Relaxed structures: P63/mmc Sc2O2S(0001) on P-3m1 Mg3Nb6O11(0001)

6 cells of Sc2O2S(0001) on 2 of Mg3Nb6O11(0001), with [1-100] along [2-1-10]; the film is strained by −1.3% and −1.3% in the plane and +1.0% along its normal. The learned potential PET-MAD placed the film on the substrate, for up to three pairs of terminations. DFT then relaxed up to 6 Å on each side of the interface, with the rest of the substrate held and the rest of the film rigid, and the same atoms of each slab alone.

The interface (18 Mg, 36 Nb, 102 O, 18 S and 36 Sc atoms), relaxed in r2SCAN+rVV10:
210
Lattice="-3.0156 5.2232 0 -9.0469 -5.2232 0 0 0 56" pbc="T T F"
Mg -12.016 0.022 7.319
Mg -9.067 -1.753 8.192
Mg -2.986 -1.723 8.283
O -1.354 -0.783 8.536
O -9.043 -3.623 8.575
O -10.672 -0.798 8.578
O -7.508 -0.852 8.703
O -4.574 -0.831 8.685
O -6.021 1.678 8.684
O -6.053 -3.491 8.872
O -2.987 1.759 8.883
Nb -7.636 -4.408 9.942
Nb -6.027 -1.61 9.861
Nb -7.424 0.807 9.856
Nb -4.634 0.807 9.865
Nb -1.395 0.807 9.93
Nb -3.012 3.61 9.932
O -10.53 -2.596 11.04
O -3.011 -0.018 11.044
O -4.536 2.626 11.044
O -7.555 -2.606 11.056
O -4.519 -2.609 11.056
O -9.052 -0.014 11.056
Nb -9.042 -3.614 12.205
Nb -10.667 -0.803 12.204
Nb -7.417 -0.801 12.191
Nb -4.642 -0.808 12.19
Nb -6.032 1.604 12.19
Nb -4.411 4.417 12.203
O -9.047 -1.741 13.386
O -3.016 -1.741 13.386
O -7.634 -4.408 13.494
O -6.031 -1.631 13.494
O -7.444 0.816 13.494
O -4.619 0.816 13.494
O -1.413 0.816 13.494
O -3.016 3.592 13.494
Mg -6.031 -3.482 14.211
Mg -3.016 1.741 14.211
Mg -6.031 0 14.778
Mg 0 0 14.778
Mg -9.047 -1.741 15.345
Mg -3.016 -1.741 15.345
O -9.047 -3.592 16.062
O -10.65 -0.815 16.062
O -7.444 -0.815 16.062
O -4.619 -0.815 16.062
O -1.412 -0.816 16.062
O -6.031 1.631 16.062
O -6.031 -3.482 16.171
O -3.016 1.741 16.171
Nb -7.649 -4.416 17.359
Nb -6.031 -1.614 17.359
Nb -7.429 0.807 17.359
Nb -4.634 0.807 17.359
Nb -1.397 0.807 17.359
Nb -3.016 3.61 17.359
O -7.539 -2.612 18.501
O -4.523 -2.612 18.501
O -9.047 0 18.501
O -3.016 0 18.501
O -4.523 2.612 18.501
O -1.508 2.612 18.501
Nb -9.047 -3.609 19.642
Nb -10.665 -0.807 19.642
Nb -7.429 -0.807 19.642
Nb -4.634 -0.807 19.642
Nb -1.397 -0.807 19.642
Nb -6.031 1.614 19.642
O -9.047 -1.741 20.831
O -3.016 -1.741 20.831
O -7.634 -4.408 20.939
O -6.031 -1.631 20.939
O -7.444 0.816 20.939
O -4.619 0.816 20.939
O -1.413 0.816 20.939
O -3.016 3.592 20.939
Mg -6.031 -3.482 21.657
Mg -3.016 1.741 21.657
Mg -6.031 0 22.223
Mg 0 0 22.223
Mg -9.047 -1.741 22.79
Mg -3.016 -1.741 22.79
O -9.047 -3.592 23.508
O -10.65 -0.815 23.508
O -7.444 -0.815 23.508
O -4.619 -0.815 23.508
O -1.412 -0.816 23.508
O -6.031 1.631 23.508
O -6.031 -3.482 23.616
O -3.016 1.741 23.616
Nb -6.039 -1.617 24.794
Nb -10.67 0.801 24.815
Nb -7.436 0.803 24.794
Nb -4.624 0.812 24.795
Nb -1.39 0.81 24.821
Nb -3.011 3.615 24.821
O -7.53 -2.612 25.934
O -4.539 -2.621 25.936
O -9.043 0.004 25.932
O -3.027 -0.002 25.934
O -4.532 2.603 25.932
O -1.51 2.607 25.937
Nb -7.479 -0.833 27.044
Nb -4.61 -0.823 27.045
Nb -6.031 1.642 27.045
Nb -9.05 -3.626 27.161
Nb -10.68 -0.82 27.163
Nb -1.4 -0.807 27.171
O -3.047 -1.76 28.133
O -9.035 -1.74 28.15
O -10.58 0.835 28.326
O -1.467 0.841 28.339
O -3.042 3.516 28.337
O -6.048 -1.634 28.406
O -7.449 0.826 28.405
O -4.629 0.797 28.411
Mg -6.036 -3.477 28.995
Mg -3.023 1.724 28.984
Mg -6.049 -0.006 29.419
O -6.023 -3.468 31.093
O -3.027 1.715 31.069
O -9.021 -1.755 31.275
O -3.041 -1.736 31.31
O -6.038 0.004 31.298
O -3.011 5.208 31.263
Sc -10.01 -3.502 31.781
Sc -10.078 -0.05 31.8
Sc -4.022 3.51 31.802
Sc -7.103 -1.783 31.944
Sc -3.959 -0.013 31.942
Sc -7.049 1.811 31.951
S -8.034 -3.51 33.604
S -5.044 -1.746 33.642
S -8.06 0.01 33.619
S -1.997 0.013 33.605
S -5.005 1.746 33.62
S -2.017 3.454 33.579
Sc -7.04 -1.747 35.483
Sc -10.053 -0.008 35.462
Sc -4.018 0.001 35.483
Sc -7.037 1.736 35.483
Sc -1.007 1.738 35.461
Sc -4.015 3.476 35.462
O -9.049 -1.749 35.954
O -6.031 -0.005 35.962
O -9.05 1.734 35.964
O -3.012 1.737 35.962
O -6.027 3.48 35.957
O -3.015 5.218 35.951
O -7.036 -1.746 37.618
O -10.052 -0.005 37.618
O -4.02 -0.005 37.618
O -7.036 1.736 37.618
O -1.005 1.736 37.618
O -4.02 3.477 37.618
Sc -9.046 -1.746 38.156
Sc -6.031 -0.005 38.156
Sc -9.046 1.736 38.156
Sc -3.015 1.736 38.156
Sc -6.031 3.477 38.156
Sc -3.015 5.218 38.156
S -8.041 -3.489 39.96
S -5.025 -1.748 39.96
S -8.041 -0.007 39.96
S -2.009 -0.007 39.96
S -5.025 1.734 39.96
S -2.009 3.475 39.96
Sc -9.046 -1.747 41.764
Sc -6.031 -0.006 41.764
Sc -9.046 1.735 41.764
Sc -3.015 1.735 41.764
Sc -6.031 3.476 41.764
Sc -3.015 5.217 41.764
O -7.036 -1.747 42.301
O -10.052 -0.006 42.301
O -4.02 -0.006 42.301
O -7.036 1.735 42.301
O -1.005 1.735 42.301
O -4.02 3.476 42.301
O -9.05 -1.748 43.945
O -6.034 -0.007 43.945
O -9.05 1.734 43.945
O -3.019 1.734 43.945
O -6.034 3.475 43.945
O -3.019 5.216 43.945
Sc -7.038 -1.748 44.473
Sc -10.054 -0.007 44.473
Sc -4.023 -0.007 44.473
Sc -7.038 1.734 44.473
Sc -1.007 1.734 44.473
Sc -4.023 3.475 44.473
S -8.044 -3.49 46.273
S -5.029 -1.749 46.273
S -8.044 -0.008 46.273
S -2.013 -0.008 46.273
S -5.029 1.733 46.273
S -2.013 3.474 46.273
Sc -7.039 -1.747 48.065
Sc -10.055 -0.006 48.065
Sc -4.024 -0.006 48.065
Sc -7.039 1.735 48.065
Sc -1.008 1.735 48.065
Sc -4.024 3.476 48.065
O -9.049 -1.746 48.66
O -6.034 -0.005 48.66
O -9.049 1.736 48.66
O -3.018 1.736 48.66
O -6.034 3.478 48.66
O -3.018 5.219 48.66

The strained slab of P63/mmc Sc2O2S(0001) alone (36 O, 18 S and 36 Sc atoms), relaxed in r2SCAN+rVV10:
90
Lattice="-3.0156 5.2232 0 -9.0469 -5.2232 0 0 0 30.72" pbc="T T F"
O -9.041 -1.745 6.664
O -12.056 -0.004 6.664
O -6.025 -0.005 6.664
O -9.04 1.737 6.664
O -3.009 1.737 6.664
O -6.025 3.478 6.664
Sc -7.03 -1.744 7.25
Sc -4.015 -0.003 7.25
Sc -7.031 1.738 7.25
Sc -10.046 -3.486 7.25
Sc -10.046 -0.004 7.25
Sc -4.015 3.479 7.25
S -8.035 -3.487 9.044
S -11.051 -1.746 9.043
S -5.019 -1.746 9.044
S -8.035 -0.005 9.044
S -2.004 -0.005 9.043
S -5.019 1.736 9.044
Sc -10.045 -3.487 10.846
Sc -7.029 -1.746 10.846
Sc -10.045 -0.005 10.845
Sc -4.014 -0.005 10.846
Sc -7.03 1.737 10.846
Sc -4.014 3.477 10.845
O -9.04 -1.746 11.378
O -12.056 -0.005 11.378
O -6.024 -0.005 11.378
O -9.04 1.736 11.378
O -3.009 1.736 11.378
O -6.025 3.477 11.378
O -10.045 -3.487 13.017
O -7.03 -1.746 13.017
O -10.045 -0.005 13.017
O -4.014 -0.005 13.017
O -7.03 1.736 13.017
O -4.014 3.477 13.017
Sc -9.04 -1.746 13.554
Sc -12.056 -0.005 13.554
Sc -6.024 -0.005 13.554
Sc -9.04 1.736 13.554
Sc -3.009 1.736 13.554
Sc -6.024 3.477 13.554
S -8.034 -3.489 15.358
S -11.05 -1.748 15.358
S -5.019 -1.748 15.358
S -8.034 -0.007 15.358
S -2.003 -0.007 15.358
S -5.019 1.734 15.358
Sc -9.04 -1.747 17.163
Sc -12.056 -0.006 17.163
Sc -6.024 -0.006 17.163
Sc -9.04 1.735 17.163
Sc -3.009 1.735 17.163
Sc -6.024 3.476 17.163
O -10.045 -3.488 17.7
O -7.03 -1.747 17.7
O -10.045 -0.006 17.7
O -4.014 -0.006 17.7
O -7.03 1.735 17.7
O -4.014 3.476 17.7
O -9.044 -1.748 19.343
O -6.028 -0.007 19.343
O -9.044 1.734 19.343
O -3.012 1.734 19.343
O -6.028 3.475 19.343
O -3.012 5.216 19.343
Sc -7.032 -1.748 19.872
Sc -10.048 -0.007 19.872
Sc -4.016 -0.007 19.872
Sc -7.032 1.734 19.872
Sc -1.001 1.734 19.872
Sc -4.016 3.475 19.872
S -8.038 -3.49 21.671
S -5.022 -1.749 21.671
S -8.038 -0.008 21.671
S -2.007 -0.008 21.671
S -5.022 1.733 21.671
S -2.007 3.474 21.671
Sc -7.033 -1.747 23.463
Sc -10.048 -0.006 23.463
Sc -4.017 -0.006 23.463
Sc -7.033 1.735 23.463
Sc -1.002 1.735 23.463
Sc -4.017 3.476 23.463
O -9.043 -1.746 24.059
O -12.058 -0.005 24.059
O -6.027 -0.005 24.059
O -9.043 1.736 24.059
O -3.012 1.736 24.059
O -6.027 3.478 24.059
